Relaxed surfaces of Pt8Y8O27 (C2)

Miller indices refer to the conventional cell with roughly a = 10.2 Å, b = 10.2 Å, c = 10.2 Å, beta = 90.8°. A slab's termination, or an adsorbate's site, needn't be the most stable one. Unless it was free, the lattice is the bulk crystal's, which may come from another functional.

A (111) slab (54 O, 16 Pt and 16 Y atoms), relaxed in r2SCAN with the first 37 atoms held:
86
Lattice="7.1932 0 0 -0.0697 12.5038 0 0 0 25.7325" pbc="T T F"
O 0.13 0.071 10.507
O 3.63 6.287 10.556
Y 3.843 4.17 11.184
Y 5.465 7.344 11.242
Y 1.884 7.512 11.162
Y 0.036 10.497 11.228
Pt 3.631 10.495 11.243
Y 1.911 1.119 11.258
Y 5.522 1.088 11.253
Pt 0.223 4.282 11.436
O 0.03 8.436 11.949
O 3.731 2.105 11.978
O 5.766 5.13 12.197
O 3.669 8.699 12.16
O 2.07 11.375 12.209
O 5.187 11.374 12.169
O 0.095 2.434 12.251
O 3.564 4.494 13.481
O 2.019 7.161 13.483
O 5.134 7.171 13.622
O 1.617 0.928 13.685
O 5.728 0.906 13.679
O 0.016 10.74 13.669
Pt 1.717 5.201 13.956
Pt 5.37 5.244 14.145
Y 0.022 8.36 14.139
Pt 3.585 8.351 14.139
Pt 0.067 2.093 14.219
Y 3.651 2.129 14.163
Pt 1.807 11.504 14.206
Pt 5.411 11.479 14.167
O 1.583 3.317 14.63
O -0.027 5.962 14.646
O 5.673 3.295 14.699
O 5.131 9.53 14.681
O 2.052 9.553 14.69
O 3.616 12.255 14.662
O 3.638 8.685 7.714
O 2.081 11.374 7.714
O 0.084 2.428 7.805
O 1.582 5.088 7.849
O 5.735 5.084 7.822
O 5.121 11.336 7.793
Pt 1.857 9.449 8.236
Y 0.088 0.042 8.314
Pt 5.503 3.169 8.319
Y 3.629 6.281 8.337
Pt 5.356 9.433 8.338
Pt 1.811 3.194 8.406
Pt 0.055 6.222 8.408
Pt 3.585 12.478 8.355
O 5.252 1.193 8.834
O 3.679 3.955 8.821
O 1.636 7.49 8.803
O 0.024 10.204 8.814
O 2.092 1.212 8.888
O 5.646 7.451 8.886
O 5.798 3.3 10.283
O 2.085 9.639 10.329
O 5.19 9.614 10.326
O 3.641 12.29 10.35
O 1.777 3.412 10.532
O 0.241 6.059 10.502
O 2.075 5.479 15.978
O 5.114 5.382 16.103
O 3.579 8.075 16.103
O 5.594 11.502 16.121
O 0.139 1.759 16.219
O 1.539 11.714 16.198
O -0.036 8.342 16.296
O 3.48 2.045 16.391
Y 1.863 3.474 16.953
Pt 3.588 6.304 17.031
Y 3.722 12.415 17.006
Pt 7.04 12.432 17.013
Y 7.131 6.293 17.136
Y 1.766 9.372 17.148
Y 5.391 3.167 17.154
Y 5.34 9.289 17.203
O 0.003 4.2 17.754
O 3.564 10.428 17.799
O 5.57 0.902 17.89
O 3.61 4.443 17.911
O 1.974 7.186 17.913
O 7.113 10.624 17.928
O 5.164 7.161 17.984

A (11-1) slab (54 O, 16 Pt and 16 Y atoms), relaxed in r2SCAN with the first 36 atoms held:
86
Lattice="7.1932 0 0 -0.1834 12.3563 0 0 0 25.6873" pbc="T T F"
O 3.49 10.29 10.443
Y 1.77 3.062 10.97
Y 3.594 0.004 11.142
Y 1.671 9.284 11.135
Pt 0.01 0.045 11.194
Y 5.352 3.082 11.156
Pt 3.471 6.149 11.162
Y -0.091 6.153 11.153
Y 5.282 9.27 11.163
O 3.516 2.086 11.927
O -0.11 8.229 11.877
O 0.095 1.895 12.107
O 1.905 5.138 12.068
O 5.02 5.272 12.105
O 3.445 7.939 12.098
O 1.377 11.513 12.117
O 5.488 11.499 12.136
O 5.652 3.252 13.561
O 7.052 5.839 13.585
O 1.9 9.439 13.571
O 5.016 9.402 13.559
O 3.445 12.045 13.551
Y 3.729 1.979 14.132
Pt 0.109 2.254 14.109
Pt 1.603 4.936 14.075
Pt 5.257 5.129 14.097
Pt 3.46 8.237 14.083
Y 7.059 8.224 14.076
Pt 5.24 11.322 14.119
Pt 1.637 11.367 14.109
O 5.706 0.877 14.649
O 1.643 1.011 14.622
O 3.451 4.255 14.585
O 1.935 7.031 14.565
O 4.987 7.053 14.621
O -0.154 10.608 14.652
O 5.482 11.547 7.543
O 6.991 1.687 7.59
O 1.913 5.381 7.645
O 3.47 7.964 7.605
O 4.993 5.343 7.657
Pt 5.188 1.032 8.064
Y 7.05 4.155 8.132
Pt 3.443 4.214 8.205
Pt 5.217 7.228 8.235
Pt 1.692 7.287 8.198
Y 3.572 10.233 8.247
Pt 1.383 0.797 8.26
Pt -0.14 10.704 8.298
O 3.359 0.097 8.591
O 1.878 2.969 8.642
O 4.979 2.967 8.658
O 7.059 6.505 8.735
O 1.497 9.367 8.694
O 5.52 9.18 8.761
O 1.565 0.826 10.212
O 3.555 4.385 10.194
O 1.921 7.07 10.245
O 5.612 0.913 10.302
O 7.09 4.118 10.261
O 5.021 7.053 10.258
O -0.115 10.637 10.278
O 1.417 4.947 16.037
O 3.475 8.539 16.039
O -0.009 2.406 16.072
O 5.536 4.973 16.062
O 1.906 11.213 16.069
O 4.982 11.165 16.077
O 7.061 8.228 16.249
O 3.624 2.034 16.314
Y 1.695 7.189 17.014
Pt 3.44 10.297 17.047
Y 1.788 1.037 17.082
Y 5.424 1.011 17.118
Y 3.502 4.119 17.075
Pt 7.109 4.125 17.076
Y 5.253 7.207 17.076
Y -0.152 10.302 17.087
O 3.471 6.174 17.712
O -0.158 12.354 17.756
O 1.503 3.239 17.943
O 7.094 5.919 17.915
O 1.893 9.386 17.896
O 5.005 9.392 17.918
O 3.44 12.066 17.944
O 5.589 3.222 17.963

A (110) slab (54 O, 16 Pt and 16 Y atoms), relaxed in r2SCAN with the first 37 atoms held:
86
Lattice="7.1932 0 0 -0.1265 10.1377 0 0 0 28.2642" pbc="T T F"
O 1.995 5.095 11.322
O 5.074 5.07 11.328
O 5.636 7.615 11.329
O 1.573 7.74 11.385
Y 3.659 8.812 11.55
Y -0.034 3.802 11.558
Pt 3.528 3.794 11.563
O 1.962 2.444 11.711
Pt 0.04 9.049 11.692
O 5.709 0.042 11.827
O 5.077 2.532 11.819
O 3.508 0.261 13.243
Pt 1.66 1.112 13.225
Pt 5.314 1.256 13.355
O 7.109 2.131 13.352
O 3.502 4.704 13.365
O -0.054 5.069 13.354
Y 5.339 6.331 13.38
Y 1.727 6.359 13.366
O 3.547 7.58 13.388
O -0.088 8.006 13.422
O 1.992 2.53 14.842
O 5.044 2.515 14.901
O 1.4 10.097 14.86
O 5.489 10.118 14.929
Y 7.116 3.785 15.139
Pt 3.517 3.791 15.153
Y 3.467 8.857 15.161
Pt 7.077 8.859 15.228
O 5.073 5.043 15.405
O 1.957 5.067 15.436
O 1.434 7.599 15.461
O 5.544 7.577 15.469
Y 1.77 1.305 16.802
O 7.109 2.513 16.915
O 3.555 2.85 16.936
O 3.502 7.198 16.937
O 1.929 2.814 7.672
O 1.573 10.06 7.738
O 5.171 2.756 7.759
O 5.495 10.069 7.9
Y 7.136 3.982 8.005
Pt 3.567 3.93 8.109
Y 3.505 8.892 8.077
O 5.061 5.19 8.209
O 2.044 5.195 8.261
O 1.452 7.677 8.312
O 5.677 7.659 8.31
Pt -0.051 8.939 8.262
Y 1.831 1.424 9.378
Y 5.403 1.341 9.569
O -0.017 2.67 9.676
O 3.562 7.291 9.735
O 3.566 0.03 9.809
O 3.594 2.905 9.766
O -0.042 5.484 9.781
Pt 1.751 6.413 9.787
Pt 5.357 6.376 9.766
O 0.082 10.011 9.93
Y 5.345 1.228 16.895
O 7.1 5.385 16.984
Pt 1.69 6.314 16.974
Pt 5.312 6.278 16.956
O 3.387 10.089 17.026
O -0.045 9.8 17.059
O 1.941 5.018 18.497
O 5.045 4.992 18.487
O 5.588 7.497 18.51
O 1.479 7.619 18.542
Pt 3.485 3.762 18.788
Y 3.542 8.657 18.807
Y 7.12 3.693 18.89
Pt -0.078 8.834 18.909
O 1.917 2.443 18.956
O 5.019 2.532 18.986
O 5.489 9.97 18.967
Pt 1.456 0.816 20.092
O 3.305 0.219 20.322
O 6.957 1.762 20.342
Pt 5.097 1.097 20.353
Y 1.708 6.247 20.447
Y 5.308 6.204 20.45
O 3.498 4.662 20.581
O 7.115 4.972 20.594
O 3.529 7.452 20.575
O -0.092 7.806 20.639
